Relaxed point defects in Ba3CuZrScO7 (P4/nmm)

Each is one defect in a periodic cell, named by the atoms that it adds and removes. Nearby atoms may have rearranged, and its site needn't be the most stable one. Unless it was free, the lattice is the bulk crystal's, which may come from another functional.

Ba in place of one O atom (Ba25Cu8O55Sc8Zr8, charge +1, atomic moments summing to 0.4 μB), loosely relaxed in r2SCAN:
104
Lattice="11.8009 0 0 0 11.8009 0 0 0 12.1531" pbc="T T T"
Cu 7.365 1.472 0.04
Cu 4.399 4.399 0.038
Cu 10.318 4.403 0.009
Cu 1.472 7.365 0.039
Cu 7.377 7.377 0.04
Cu 4.403 10.319 0.008
Ba 0.629 0.627 0.093
Cu 2.651 2.645 0.113
O 7.351 1.487 1.845
O 10.266 4.458 1.802
O 4.559 4.56 1.83
O 1.487 7.35 1.845
O 7.376 7.376 1.839
O 10.205 10.207 1.758
O 4.458 10.269 1.802
Ba 4.465 7.343 2.149
Ba 10.299 7.363 2.136
Ba 7.363 10.298 2.137
Ba 4.563 1.451 2.169
Ba 10.059 1.612 2.227
Ba 7.342 4.465 2.151
Ba 1.453 4.561 2.166
Ba 1.613 10.059 2.228
O 0.066 0.066 3.503
O 2.919 0.013 3.831
O 0.014 2.92 3.829
O 2.906 2.905 3.855
Sc 10.345 10.345 3.941
O 8.857 0.027 3.98
O 5.884 2.931 3.991
O 8.804 2.967 4.018
Sc 4.418 4.418 4.005
Sc 10.311 4.444 4.016
O 2.93 5.883 3.991
O 5.908 5.908 4.009
O 8.847 5.912 3.971
O 11.776 5.919 3.988
O 2.969 8.803 4.018
O 5.912 8.847 3.97
O 0.027 8.858 3.98
O 8.864 8.863 3.99
Sc 4.445 10.31 4.017
O 5.92 11.776 3.989
Zr 1.462 1.463 4.145
Zr 7.34 1.469 4.113
Zr 1.469 7.339 4.112
Zr 7.381 7.381 4.072
O 1.374 1.375 6.08
Ba 4.423 1.469 6.133
O 7.333 1.461 6.116
Ba 10.261 1.493 6.134
Ba 1.469 4.423 6.133
O 4.404 4.403 6.099
Ba 7.347 4.443 6.103
O 10.345 4.408 6.091
O 1.46 7.333 6.115
Ba 4.442 7.347 6.103
O 7.378 7.378 6.101
Ba 10.308 7.387 6.094
Ba 1.493 10.26 6.132
O 4.41 10.344 6.091
Ba 7.387 10.307 6.093
O 10.423 10.423 6.059
Zr 4.406 4.406 8.147
Zr 10.307 4.435 8.131
Zr 4.436 10.307 8.13
Zr 10.332 10.333 8.114
Sc 1.454 1.453 8.236
Sc 7.33 1.465 8.186
O 2.938 2.938 8.153
O 5.874 2.935 8.242
O 11.762 2.939 8.204
O 8.819 2.955 8.205
O 2.936 5.873 8.241
O 5.886 5.885 8.235
O 8.843 5.895 8.227
O 11.781 5.884 8.238
Sc 1.465 7.328 8.186
Sc 7.371 7.371 8.181
O 2.955 8.819 8.204
O 5.895 8.842 8.229
O 11.786 8.833 8.196
O 8.858 8.859 8.207
O 2.941 11.762 8.202
O 5.885 11.78 8.238
O 8.833 11.787 8.197
O 11.784 11.784 8.31
Ba 10.161 1.532 9.944
Ba 1.532 10.163 9.945
Ba 4.418 1.432 10.038
Ba 1.434 4.417 10.038
Ba 10.3 7.364 10.048
Ba 7.364 10.301 10.047
Ba 7.344 4.437 10.062
Ba 4.437 7.344 10.062
O 1.565 1.561 10.323
O 7.375 1.462 10.403
O 4.42 4.421 10.372
O 10.288 4.418 10.357
O 1.464 7.375 10.402
O 7.376 7.374 10.404
O 4.418 10.291 10.356
O 10.313 10.314 10.353
Cu 10.216 10.218 12.135

Ba in place of one O atom (Ba25Cu8O55Sc8Zr8, charge -1, atomic moments summing to 0.4 μB), loosely relaxed in r2SCAN:
104
Lattice="11.8009 0 0 0 11.8009 0 0 0 12.1531" pbc="T T T"
Cu 7.371 1.463 0.04
Cu 10.316 4.383 0.013
Cu 4.522 4.523 0.037
Cu 1.468 7.364 0.04
Cu 7.369 7.368 0.038
Cu 4.396 10.319 0.018
Cu 2.862 2.863 0.168
Ba 0.829 0.937 0.32
O 10.25 4.477 1.816
O 7.36 7.356 1.84
O 4.495 10.233 1.825
O 10.234 10.222 1.754
O 7.338 1.465 1.864
O 4.62 4.619 1.852
O 1.472 7.353 1.858
Ba 7.345 4.446 2.147
Ba 4.458 7.351 2.15
Ba 10.294 7.363 2.128
Ba 7.361 10.289 2.126
Ba 4.585 1.41 2.163
Ba 10.045 1.558 2.203
Ba 1.427 4.589 2.169
Ba 1.573 10.065 2.19
O 0.06 0.056 3.588
O 2.916 0.008 3.824
O 0.016 2.915 3.816
O 2.905 2.902 3.764
O 8.852 8.847 3.943
Sc 10.33 10.327 3.935
O 8.839 0.007 3.992
O 5.883 2.929 4.012
O 8.797 2.958 4.021
Sc 4.413 4.412 3.996
Sc 10.302 4.432 4.01
O 2.928 5.886 4.011
O 8.838 5.903 3.975
O 11.76 5.925 4.019
O 0.013 8.844 3.987
O 2.958 8.801 4.012
O 5.908 8.834 3.983
Sc 4.435 10.298 4.012
O 5.921 11.757 4.025
Zr 1.474 1.47 4.14
Zr 7.336 1.462 4.12
O 5.903 5.902 4.058
Zr 1.464 7.345 4.118
Zr 7.374 7.37 4.071
O 10.352 10.347 6.035
O 1.445 1.447 6.062
O 7.342 1.466 6.124
Ba 10.257 1.474 6.13
O 4.35 4.351 6.105
Ba 7.344 4.427 6.111
O 10.319 4.397 6.088
O 1.467 7.347 6.122
Ba 4.429 7.344 6.112
O 7.402 7.396 6.099
Ba 10.305 7.369 6.094
Ba 1.477 10.259 6.133
O 4.396 10.312 6.092
Ba 7.37 10.303 6.095
Ba 4.439 1.458 6.153
Ba 1.46 4.44 6.151
Zr 10.3 4.42 8.139
Zr 4.42 10.298 8.143
Zr 10.315 10.31 8.096
O 11.766 11.764 8.098
Sc 1.437 1.441 8.206
Sc 7.332 1.456 8.212
O 5.869 2.929 8.232
O 8.814 2.949 8.206
O 11.766 2.948 8.15
Zr 4.407 4.406 8.169
O 2.932 5.874 8.233
O 5.887 5.885 8.169
O 8.836 5.887 8.23
O 11.767 5.89 8.213
Sc 1.459 7.341 8.211
Sc 7.367 7.364 8.184
O 2.947 8.819 8.215
O 5.889 8.831 8.227
O 8.844 8.841 8.217
O 11.772 8.821 8.186
O 2.945 11.767 8.159
O 5.886 11.762 8.212
O 8.819 11.767 8.179
O 2.932 2.935 8.255
Ba 10.225 1.462 9.961
Ba 10.307 7.365 10.05
Ba 1.474 10.25 9.972
Ba 4.389 1.411 10.066
Ba 1.423 4.399 10.054
Ba 7.348 4.415 10.069
Ba 4.428 7.352 10.068
Ba 7.362 10.304 10.054
O 1.31 1.336 10.221
O 10.312 4.42 10.348
O 4.432 10.297 10.348
O 10.335 10.326 10.305
O 7.339 1.438 10.389
O 4.531 4.53 10.355
O 1.446 7.354 10.395
O 7.369 7.362 10.399
Cu 10.302 10.308 12.113

Ba in place of one Cu atom (Ba25Cu7O56Sc8Zr8, charge +1), loosely relaxed in r2SCAN:
104
Lattice="11.8009 0 0 0 11.8009 0 0 0 12.1531" pbc="T T T"
Cu 7.38 1.475 0.013
Cu 1.472 7.367 0.013
Cu 7.376 7.371 0.004
O 7.397 1.461 1.806
O 4.357 4.418 1.766
O 10.34 4.41 1.768
O 1.487 7.35 1.806
O 7.394 7.355 1.79
O 4.419 10.333 1.766
O 10.329 10.389 1.765
O 1.683 1.249 1.876
Ba 4.43 1.439 2.138
Ba 7.378 4.421 2.116
Ba 4.438 7.382 2.117
Ba 10.329 7.372 2.116
Ba 1.507 10.319 2.135
Ba 7.367 10.309 2.115
Ba 10.176 1.408 2.255
Ba 1.539 4.583 2.265
O 0.014 2.934 3.83
O 5.904 2.944 3.901
O 5.916 5.891 3.901
O 8.863 5.885 3.936
O 0.003 8.847 3.902
O 2.957 8.845 3.917
O 5.92 8.828 3.901
O 8.857 8.833 3.902
O 5.907 11.792 3.92
O 11.791 0.005 3.965
Zr 1.481 1.468 4.033
O 8.839 2.934 3.951
O 2.944 2.957 3.959
Sc 4.442 4.417 4
Sc 10.339 4.41 3.989
O 0.014 5.913 3.957
O 2.958 5.923 3.982
Zr 7.387 7.361 4.02
Sc 4.437 10.312 4.002
Sc 10.332 10.307 3.998
O 8.829 11.793 3.976
Zr 7.337 1.468 4.058
Zr 1.48 7.416 4.06
O 2.966 11.786 4.066
Ba 10.336 1.447 6.08
O 1.416 1.536 6.081
Ba 4.391 1.457 6.08
O 7.326 1.485 6.076
Ba 1.5 4.413 6.078
O 4.475 4.409 6.078
Ba 7.395 4.42 6.074
O 10.39 4.354 6.087
O 1.464 7.435 6.077
Ba 4.451 7.367 6.074
O 7.383 7.363 6.062
Ba 10.326 7.355 6.074
O 4.504 10.242 6.073
Ba 7.383 10.295 6.076
O 10.334 10.273 6.077
Ba 1.491 10.361 6.079
Sc 7.341 1.463 8.137
Zr 4.448 4.412 8.108
Zr 10.341 4.407 8.125
Sc 1.485 7.413 8.133
Zr 4.441 10.309 8.1
Zr 10.335 10.301 8.107
O 2.978 11.772 8.077
Sc 1.484 1.464 8.181
O 8.848 2.945 8.203
O 2.954 2.972 8.205
O 5.902 2.951 8.248
O 0.003 5.903 8.196
O 2.975 5.916 8.167
O 5.912 5.881 8.239
O 8.872 5.876 8.21
Sc 7.387 7.362 8.162
O 2.967 8.849 8.23
O 5.914 8.834 8.237
O 8.866 8.836 8.24
O 11.799 8.849 8.247
O 5.903 11.782 8.226
O 8.837 11.776 8.173
O 11.777 11.794 8.199
O 0.004 2.946 8.37
Ba 10.127 1.404 9.896
Ba 1.544 4.634 9.89
Ba 4.444 1.434 10.007
Ba 7.378 4.429 10.038
Ba 4.449 7.381 10.029
Ba 10.321 7.371 10.038
Ba 1.512 10.304 10.015
Ba 7.366 10.301 10.028
O 1.73 1.202 10.299
O 4.426 10.325 10.344
O 7.398 1.459 10.381
O 4.377 4.436 10.356
O 10.316 4.436 10.366
O 1.488 7.352 10.381
O 7.389 7.359 10.379
O 10.313 10.372 10.354
Ba 0.786 2.198 12.126
Cu 4.331 4.394 12.142
Cu 10.311 4.438 12.148
Cu 4.428 10.323 12.136
Cu 10.347 10.422 12.141

Ba in place of one Sc atom (Ba25Cu8O56Sc7Zr8, charge -1), relaxed in r2SCAN:
104
Lattice="11.8009 0 0 0 11.8009 0 0 0 12.1531" pbc="T T T"
Cu 10.234 4.524 0.027
Cu 1.398 1.387 0.112
Cu 4.54 4.541 0.064
O 10.249 10.237 1.697
O 7.389 1.512 1.783
O 1.728 1.722 1.808
O 4.38 4.37 1.841
O 10.309 4.397 1.8
O 7.344 7.302 1.772
O 1.503 7.372 1.782
O 4.423 10.29 1.763
Ba 10.309 1.511 2.047
Ba 1.508 10.304 2.042
Ba 4.429 1.513 2.096
Ba 1.51 4.424 2.099
Ba 7.36 4.424 2.13
Ba 4.437 7.342 2.118
Ba 10.309 7.347 2.088
Ba 7.366 10.299 2.079
O 11.799 11.794 3.671
O 11.797 2.943 3.84
O 2.954 11.786 3.84
O 5.909 0.005 3.897
O 8.854 0.008 3.875
Zr 1.482 1.476 3.917
O 8.847 2.94 3.921
O 0.012 5.901 3.918
O 8.85 5.889 3.942
O 0.012 8.847 3.869
O 2.951 8.838 3.897
O 5.904 8.835 3.895
O 8.839 8.829 3.859
Sc 4.42 10.323 3.943
Sc 10.328 10.32 3.888
Zr 7.388 1.469 3.996
O 2.953 2.95 4.01
O 5.9 2.936 3.956
Sc 4.407 4.398 4.046
Sc 10.337 4.404 3.975
O 2.942 5.896 3.956
O 5.89 5.881 3.975
Zr 1.476 7.394 3.993
Zr 7.372 7.361 4.012
O 1.342 1.336 5.858
Ba 4.523 1.437 5.995
Ba 10.318 1.424 6.024
O 7.357 1.472 6.029
Ba 1.461 4.549 5.976
O 1.477 7.357 6.026
O 7.371 7.386 6.018
Ba 10.322 7.381 6.046
Ba 1.448 10.342 6.036
Ba 7.386 10.311 6.036
O 10.32 10.311 5.969
O 4.399 10.372 6.038
O 10.44 4.322 6.083
Ba 7.36 4.407 6.098
Ba 4.42 7.355 6.086
O 4.287 4.28 6.188
Zr 10.299 10.297 8.033
Sc 7.384 1.47 8.124
Zr 10.288 4.467 8.123
O 5.917 5.905 8.139
O 8.825 5.915 8.124
Sc 1.474 7.384 8.118
Sc 7.376 7.369 8.111
O 2.975 8.825 8.13
O 5.922 8.815 8.146
O 8.826 8.822 8.105
O 11.783 8.828 8.115
Zr 4.473 10.283 8.077
O 11.68 11.689 8.143
O 8.822 11.772 8.12
Ba 1.588 1.683 8.238
O 5.879 2.917 8.228
O 8.83 2.964 8.158
O 2.928 5.887 8.227
O 11.785 5.931 8.171
O 5.945 11.765 8.159
Zr 4.457 4.456 8.258
O 3.145 11.66 8.535
O 11.6 3.182 8.812
O 3.221 3.223 9.201
Ba 7.42 4.475 10.048
Ba 4.476 7.436 10.035
Ba 10.28 7.426 9.993
Ba 1.422 10.26 10
Ba 7.402 10.275 9.982
Ba 10.238 1.367 10.055
Ba 4.64 1.336 10.166
Ba 1.379 4.689 10.216
O 7.417 7.433 10.341
O 10.228 10.238 10.279
O 7.391 1.417 10.371
O 10.085 4.778 10.432
O 1.444 7.435 10.368
O 4.652 10.175 10.373
O 4.856 4.882 10.51
O 0.931 0.888 10.688
Cu 7.38 7.375 12.127
Cu 4.51 10.239 12.143
Cu 10.246 10.235 12.073
Cu 7.399 1.472 12.151
Cu 1.475 7.426 12.152

Ba in place of one Zr atom (Ba25Cu8O56Sc8Zr7, charge -2), loosely relaxed in r2SCAN:
104
Lattice="11.8009 0 0 0 11.8009 0 0 0 12.1531" pbc="T T T"
Cu 7.361 1.473 0.026
Cu 1.474 7.402 0.021
Cu 7.377 7.379 0.047
Cu 4.509 10.238 0.043
Cu 10.241 10.228 0.008
O 1.897 0.978 1.517
O 9.923 4.895 1.614
O 4.684 4.778 1.669
O 7.377 1.426 1.816
O 1.5 7.424 1.812
O 7.368 7.448 1.847
O 4.527 10.241 1.824
O 10.121 10.191 1.769
Ba 1.571 4.59 1.95
Ba 10.227 1.331 2.009
Ba 4.437 1.383 2.126
Ba 7.352 4.47 2.108
Ba 10.298 7.441 2.135
Ba 4.469 7.432 2.151
Ba 1.521 10.341 2.187
Ba 7.36 10.303 2.176
O 11.553 3.202 3.026
O 3.148 3.204 3.419
O 11.624 11.674 3.668
O 8.848 2.936 3.933
Sc 10.309 4.453 3.857
O 0.045 5.896 3.92
Zr 7.379 1.478 4.048
Ba 1.387 1.691 4.029
O 5.933 2.956 3.977
Sc 4.479 4.482 3.967
O 5.957 5.924 3.994
O 8.85 5.932 4.03
O 2.99 5.972 3.963
Zr 1.479 7.385 4.045
O 2.955 8.838 4.022
O 5.921 8.823 4.031
O 8.83 8.84 4.042
O 11.784 8.813 4.023
Sc 10.304 10.308 4.033
O 3.117 11.721 4.035
O 5.953 11.778 4.002
O 8.815 11.787 4.004
Zr 7.389 7.379 4.082
Sc 4.453 10.311 4.054
O 10.452 4.314 6.003
Ba 7.385 4.409 6.043
Ba 4.426 1.413 6.068
Ba 10.298 1.408 6.123
O 7.35 1.472 6.105
O 4.382 4.386 6.067
Ba 1.502 4.554 6.126
O 1.472 7.325 6.101
Ba 4.43 7.387 6.087
O 7.352 7.381 6.127
Ba 10.339 7.377 6.065
Ba 7.375 10.328 6.1
Ba 1.497 10.375 6.067
O 10.378 10.379 6.147
O 4.465 10.306 6.178
O 1.254 1.189 6.37
Zr 4.419 4.397 8.103
Zr 10.343 4.396 8.053
Sc 7.37 1.468 8.18
O 2.964 2.934 8.173
O 5.899 2.949 8.229
O 8.855 2.944 8.193
O 11.778 2.967 8.208
O 2.941 5.878 8.213
O 5.886 5.881 8.235
O 8.858 5.874 8.165
O 11.799 5.888 8.186
Sc 1.474 7.383 8.177
Sc 7.376 7.362 8.171
O 8.85 8.839 8.238
Zr 4.426 10.314 8.197
Zr 10.337 10.319 8.181
O 5.888 0 8.281
Sc 1.453 1.458 8.258
O 2.954 8.839 8.27
O 5.904 8.839 8.3
O 11.799 8.838 8.253
O 8.851 11.795 8.255
O 2.965 11.768 8.413
O 11.759 11.749 8.509
Ba 1.445 4.423 10.025
Ba 7.393 4.42 10.009
Ba 4.437 7.337 10.043
Ba 10.309 7.334 10.024
Ba 4.428 1.504 10.065
Ba 10.329 1.527 10.07
Ba 1.465 10.274 10.106
Ba 7.384 10.301 10.066
O 1.329 1.769 10.34
O 4.388 4.362 10.31
O 10.342 4.399 10.282
O 7.361 1.514 10.399
O 7.401 7.301 10.41
O 1.462 7.368 10.394
O 4.47 10.247 10.41
O 10.247 10.191 10.383
Cu 1.553 1.393 12.035
Cu 4.518 4.516 12.09
Cu 10.21 4.59 12.062

Ba in place of one Zr atom (Ba25Cu8O56Sc8Zr7, charge -1, atomic moments summing to 0.9 μB), loosely relaxed in r2SCAN:
104
Lattice="11.8009 0 0 0 11.8009 0 0 0 12.1531" pbc="T T T"
Cu 7.349 1.475 0.026
Cu 1.478 7.41 0.026
Cu 7.385 7.365 0.044
Cu 4.455 10.271 0.044
O 1.895 1.01 1.526
O 9.996 4.757 1.643
O 4.608 4.69 1.724
O 7.361 1.432 1.816
O 1.509 7.407 1.818
O 7.367 7.393 1.839
O 10.134 10.167 1.751
O 4.492 10.256 1.827
Ba 10.105 1.213 1.991
Ba 1.737 4.663 1.971
Ba 7.326 4.45 2.12
Ba 10.307 7.428 2.125
Ba 4.41 1.407 2.166
Ba 4.481 7.443 2.163
Ba 1.51 10.34 2.191
Ba 7.312 10.273 2.162
O 11.457 3.3 2.607
O 3.154 3.135 3.665
O 11.624 11.617 3.769
Ba 1.168 1.79 3.885
O 8.945 2.847 3.938
Sc 10.298 4.45 3.892
O 0.096 5.81 3.937
O 5.91 0.008 4
O 6 3.003 3.981
Sc 4.496 4.487 4.029
O 5.97 5.916 3.988
O 8.865 5.883 4.011
O 3.022 5.983 3.971
O 2.94 8.844 4.011
O 5.922 8.832 4.024
O 8.836 8.784 3.981
O 11.748 8.751 4.002
Sc 4.409 10.343 4.047
Sc 10.268 10.259 4.042
O 8.763 11.724 3.972
O 3.015 11.752 4.036
Zr 7.37 1.468 4.07
Zr 1.48 7.378 4.078
Zr 7.383 7.371 4.087
Ba 4.297 1.463 6.024
O 10.494 4.254 5.991
Ba 1.478 10.476 6.014
O 7.403 1.47 6.108
O 4.425 4.422 6.116
Ba 7.365 4.403 6.081
O 1.482 7.341 6.113
Ba 4.428 7.41 6.108
O 7.378 7.382 6.126
Ba 10.345 7.381 6.089
Ba 7.334 10.326 6.109
O 10.303 10.309 6.133
Ba 10.247 1.379 6.162
Ba 1.561 4.506 6.179
O 4.439 10.314 6.16
O 1.487 1.48 6.265
Zr 10.355 4.393 8.043
Sc 1.469 1.484 8.216
Sc 7.36 1.469 8.187
O 8.868 2.947 8.203
O 5.916 2.962 8.247
O 11.781 2.966 8.245
Zr 4.442 4.416 8.154
O 0.002 5.881 8.206
O 2.957 5.892 8.243
O 8.878 5.872 8.157
Sc 1.481 7.389 8.189
Sc 7.382 7.369 8.189
Zr 4.419 10.331 8.178
Zr 10.33 10.308 8.167
O 2.974 2.973 8.274
O 5.91 5.892 8.26
O 2.957 8.85 8.279
O 5.902 8.848 8.287
O 8.854 8.841 8.278
O 11.788 8.834 8.257
O 5.902 11.791 8.287
O 8.857 11.797 8.25
O 11.775 11.777 8.283
O 2.963 11.787 8.358
Ba 1.457 4.41 10.048
Ba 7.412 4.418 10.029
Ba 10.324 7.332 10.033
Ba 4.437 1.495 10.06
Ba 10.338 1.501 10.054
Ba 4.439 7.368 10.062
Ba 1.462 10.314 10.066
Ba 7.375 10.312 10.071
O 1.321 1.658 10.316
O 4.439 4.402 10.343
O 10.338 4.409 10.315
O 7.372 1.503 10.403
O 7.417 7.316 10.411
O 1.455 7.377 10.403
O 4.447 10.286 10.408
O 10.331 10.305 10.362
Cu 1.574 1.383 12.027
Cu 4.522 4.513 12.119
Cu 10.213 4.531 12.078
Cu 10.25 10.224 12.139

Cu in place of one O atom (Ba24Cu9O55Sc8Zr8, charge +1), loosely relaxed in r2SCAN:
104
Lattice="11.8009 0 0 0 11.8009 0 0 0 12.1531" pbc="T T T"
Cu 7.326 1.464 0.005
Cu 1.463 7.326 0.006
Cu 7.383 7.383 0.023
Cu 0.809 0.809 1.747
O 7.284 1.496 1.801
O 4.432 4.431 1.775
O 10.267 4.431 1.78
O 1.496 7.283 1.802
O 7.382 7.382 1.82
O 10.181 10.181 1.757
O 4.431 10.268 1.78
Ba 4.452 1.458 2.113
Ba 9.991 1.634 2.076
Ba 1.456 4.452 2.11
Ba 7.333 4.464 2.14
Ba 4.464 7.332 2.137
Ba 10.305 7.366 2.117
Ba 1.633 9.989 2.07
Ba 7.368 10.304 2.118
O 0.073 0.071 3.434
O 5.893 0 3.937
O 8.858 0.042 3.922
O -0.001 2.907 3.873
O 2.903 2.904 3.872
O 0 5.892 3.937
O 5.906 5.906 3.936
O 0.043 8.858 3.921
Sc 10.354 10.354 3.903
O 2.907 11.799 3.874
O 5.865 2.926 3.953
O 8.789 2.981 3.964
Sc 4.421 4.42 4.001
Sc 10.32 4.432 4.009
O 2.927 5.865 3.952
O 8.857 5.92 3.953
O 2.981 8.789 3.964
O 5.921 8.855 3.952
O 8.87 8.87 3.992
Sc 4.434 10.318 4.01
Zr 7.334 1.474 4.077
Zr 1.474 7.332 4.078
Zr 7.39 7.388 4.056
Zr 1.483 1.483 4.185
O 10.462 10.461 6.038
O 1.35 1.351 6.107
Ba 4.474 1.469 6.137
O 7.35 1.47 6.094
Ba 10.255 1.522 6.117
O 4.444 4.442 6.075
O 10.338 4.429 6.089
Ba 1.47 4.475 6.136
Ba 7.374 4.453 6.093
O 1.47 7.351 6.094
Ba 4.452 7.374 6.095
O 7.369 7.37 6.086
Ba 10.324 7.394 6.087
Ba 1.522 10.254 6.12
O 4.431 10.337 6.089
Ba 7.395 10.322 6.087
O 2.968 2.968 8.087
Zr 4.431 4.431 8.122
Zr 10.331 4.439 8.142
Zr 4.439 10.33 8.143
Zr 10.36 10.359 8.097
O 5.905 0.001 8.234
O 8.878 0.017 8.207
Sc 1.487 1.485 8.198
Sc 7.378 1.479 8.2
O 5.907 2.963 8.233
O 8.862 2.957 8.229
O 11.797 2.968 8.208
O 0.002 5.905 8.235
O 2.962 5.904 8.233
O 5.906 5.905 8.244
O 8.86 5.907 8.231
Sc 1.479 7.378 8.201
Sc 7.387 7.387 8.177
O 0.017 8.877 8.209
O 2.958 8.861 8.23
O 5.908 8.859 8.233
O 8.882 8.88 8.166
O 2.967 11.794 8.206
O 0.011 0.011 8.33
Ba 4.44 1.49 10.028
Ba 1.49 4.44 10.032
Ba 4.442 7.384 10.049
Ba 10.325 7.409 10.031
Ba 7.411 10.324 10.029
Ba 10.336 1.482 10.058
Ba 7.387 4.444 10.052
Ba 1.483 10.335 10.06
O 1.662 1.659 10.244
O 4.409 4.407 10.349
O 10.335 10.336 10.347
O 7.405 1.467 10.385
O 10.339 4.43 10.36
O 1.468 7.405 10.386
O 7.404 7.403 10.393
O 4.43 10.338 10.361
Cu 1.542 1.54 12.005
Cu 4.42 4.418 12.143
Cu 10.327 4.433 12.149
Cu 4.433 10.326 12.149
Cu 10.32 10.319 12.143

Cu in place of one O atom (Ba24Cu9O55Sc8Zr8, charge +3), loosely relaxed in r2SCAN:
104
Lattice="11.8009 0 0 0 11.8009 0 0 0 12.1531" pbc="T T T"
Cu 7.405 1.485 0.017
Cu 1.483 7.407 0.019
Cu 10.33 10.332 0.018
Cu 1.66 1.663 0.099
Cu 7.358 7.36 0.05
Cu 3.257 3.263 1.631
O 4.546 4.545 1.719
O 7.439 1.418 1.817
O 10.149 4.427 1.778
O 1.411 7.439 1.818
O 4.426 10.154 1.777
O 10.302 10.305 1.804
O 1.965 1.967 1.887
O 7.359 7.358 1.855
Ba 4.744 0.961 1.979
Ba 0.957 4.742 1.982
Ba 10.189 1.476 2.125
Ba 7.386 4.425 2.133
Ba 4.428 7.394 2.134
Ba 1.476 10.192 2.12
Ba 10.235 7.441 2.162
Ba 7.434 10.238 2.156
O 0.051 0.051 3.813
O 3.018 0.113 3.859
O 5.695 2.799 3.874
O 0.11 3.017 3.86
O 2.799 5.697 3.865
O 8.875 0.033 3.974
Zr 1.412 1.413 4.009
O 8.796 2.938 3.966
Sc 4.504 4.507 4.038
O 5.878 5.88 4.027
O 8.79 5.872 3.993
O 11.678 5.973 3.961
O 2.935 8.798 3.964
O 5.873 8.792 3.993
O 8.847 8.85 3.976
O 0.035 8.878 3.977
Sc 10.318 10.32 4.032
O 5.972 11.68 3.96
Zr 7.346 1.454 4.088
Sc 10.257 4.425 4.084
Zr 1.453 7.348 4.091
Zr 7.373 7.375 4.107
Sc 4.424 10.256 4.08
O 1.603 1.607 5.987
O 4.274 4.276 6.028
O 7.352 1.477 6.094
O 10.309 4.387 6.118
O 1.48 7.354 6.096
O 7.389 7.39 6.116
Ba 10.309 7.385 6.146
O 4.386 10.31 6.116
Ba 7.382 10.309 6.143
O 10.357 10.36 6.097
Ba 4.478 1.394 6.167
Ba 10.254 1.472 6.161
Ba 7.404 4.426 6.176
Ba 1.396 4.484 6.159
Ba 4.425 7.406 6.168
Ba 1.471 10.259 6.165
Sc 1.486 1.485 8.142
Zr 4.405 4.403 8.105
O 5.877 5.881 8.141
O 0.01 0.015 8.2
O 2.945 0.006 8.24
O 8.859 0 8.237
Sc 7.374 1.473 8.225
O 0.005 2.946 8.241
O 5.884 2.948 8.21
O 8.856 2.944 8.238
Zr 10.319 4.42 8.185
O 2.949 5.885 8.213
O 8.845 5.886 8.24
O 11.791 5.889 8.238
Sc 1.471 7.373 8.226
Sc 7.372 7.374 8.213
O 5.885 8.848 8.24
O 0 8.86 8.235
O 2.944 8.853 8.237
Zr 4.417 10.321 8.182
Zr 10.33 10.33 8.156
O 5.892 11.79 8.241
O 2.939 2.944 8.305
O 8.858 8.861 8.261
Ba 4.418 1.486 10.044
Ba 7.354 4.428 10.034
Ba 4.429 7.361 10.042
Ba 10.354 1.464 10.067
Ba 1.482 4.424 10.051
Ba 10.324 7.381 10.059
Ba 7.381 10.32 10.07
Ba 1.467 10.358 10.062
O 4.46 4.465 10.299
O 7.348 1.488 10.398
O 10.316 4.416 10.367
O 7.348 7.348 10.415
O 1.49 7.35 10.4
O 4.417 10.321 10.365
O 10.354 10.353 10.376
O 1.422 1.424 10.509
Cu 10.2 4.423 12.141
Cu 4.502 4.504 12.065
Cu 4.426 10.206 12.139
